Relaxed structures: Fd-3m Co3O4(110) on F-43m InP(110)

1 cell of Co3O4(110) on 2 of InP(110), with [1-10] along [001]; the film is strained by +3.7% and +3.7% in the plane and −4.1% along its normal. The learned potential PET-MAD placed the film on the substrate, for up to three pairs of terminations. DFT then relaxed up to 6 Å on each side of the interface, with the rest of the substrate held and the rest of the film rigid, and the same atoms of each slab alone.

The strained slab of Fd-3m Co3O4(110) alone (48 Co and 64 O atoms), relaxed in r2SCAN+rVV10:
112
Lattice="0 5.886 0 -8.3241 0 0 0 0 35.84" pbc="T T F"
Co -8.227 2.104 7.091
O -6.477 2.104 7.088
O -1.777 2.104 7.184
Co -5.024 2.104 8.163
O -3.856 0.581 8.412
Co -2.025 0.719 8.442
O -0.068 0.716 8.4
Co -2.025 3.489 8.442
O -0.068 3.492 8.4
O -3.856 3.627 8.412
Co -7.375 5.047 8.632
O -2.111 5.047 9.572
O -1.779 2.104 9.734
Co -4.04 5.047 9.654
Co -8.182 2.104 9.759
O -6.239 2.104 9.847
O -5.951 5.047 9.837
O -4.171 0.475 11.099
Co -6.091 0.639 11.091
O -8.027 0.774 11.105
O -8.027 3.434 11.105
Co -6.091 3.57 11.091
O -4.171 3.733 11.1
Co -0.87 5.047 11.086
Co -3.099 2.104 11.154
O -6.207 2.104 12.34
O -5.992 5.048 12.34
Co -8.181 2.104 12.48
Co -4.019 5.048 12.48
O -1.83 2.104 12.62
O -2.045 5.048 12.62
O -3.911 0.481 13.84
Co -1.937 0.633 13.84
O -8.288 0.785 13.84
Co -5.059 2.104 13.84
O -8.288 3.424 13.84
Co -1.937 3.576 13.84
O -3.911 3.728 13.84
Co -7.14 5.048 13.84
O -1.83 2.104 15.06
O -2.045 5.048 15.06
Co -8.181 2.104 15.2
Co -4.019 5.048 15.2
O -6.207 2.104 15.34
O -5.992 5.048 15.34
O -4.126 0.481 16.56
Co -6.1 0.633 16.56
O -8.073 0.785 16.56
Co -2.978 2.104 16.56
O -8.073 3.424 16.56
Co -6.1 3.576 16.56
O -4.126 3.728 16.56
Co -0.897 5.048 16.56
O -6.207 2.104 17.78
O -5.992 5.048 17.78
Co -8.181 2.104 17.92
Co -4.019 5.048 17.92
O -1.83 2.104 18.06
O -2.045 5.048 18.06
O -3.911 0.481 19.28
Co -1.937 0.633 19.28
O -8.288 0.785 19.28
Co -5.059 2.104 19.28
O -8.288 3.424 19.28
Co -1.937 3.576 19.28
O -3.911 3.728 19.28
Co -7.14 5.048 19.28
O -1.83 2.104 20.5
O -2.045 5.048 20.5
Co -8.181 2.104 20.64
Co -4.019 5.048 20.64
O -6.207 2.104 20.78
O -5.992 5.048 20.78
O -4.126 0.481 22
Co -6.1 0.633 22
O -8.073 0.785 22
Co -2.978 2.104 22
O -8.073 3.424 22
Co -6.1 3.576 22
O -4.126 3.728 22
Co -0.897 5.048 22
O -6.207 2.104 23.22
O -5.992 5.048 23.22
Co -8.181 2.104 23.36
Co -4.019 5.048 23.36
O -1.83 2.104 23.5
O -2.045 5.048 23.5
O -3.911 0.481 24.72
Co -1.937 0.633 24.72
O -8.288 0.785 24.72
Co -5.059 2.104 24.72
O -8.288 3.424 24.72
Co -1.937 3.576 24.72
O -3.911 3.728 24.72
Co -7.14 5.048 24.72
O -1.83 2.104 25.94
O -2.045 5.048 25.94
Co -8.181 2.104 26.08
Co -4.019 5.048 26.08
O -6.207 2.104 26.22
O -5.992 5.048 26.22
O -4.126 0.481 27.44
Co -6.1 0.633 27.44
O -8.073 0.785 27.44
Co -2.978 2.104 27.44
O -8.073 3.424 27.44
Co -6.1 3.576 27.44
O -4.126 3.728 27.44
Co -0.897 5.048 27.44
O -5.992 5.048 28.66
Co -4.019 5.048 28.8
O -2.045 5.048 28.94
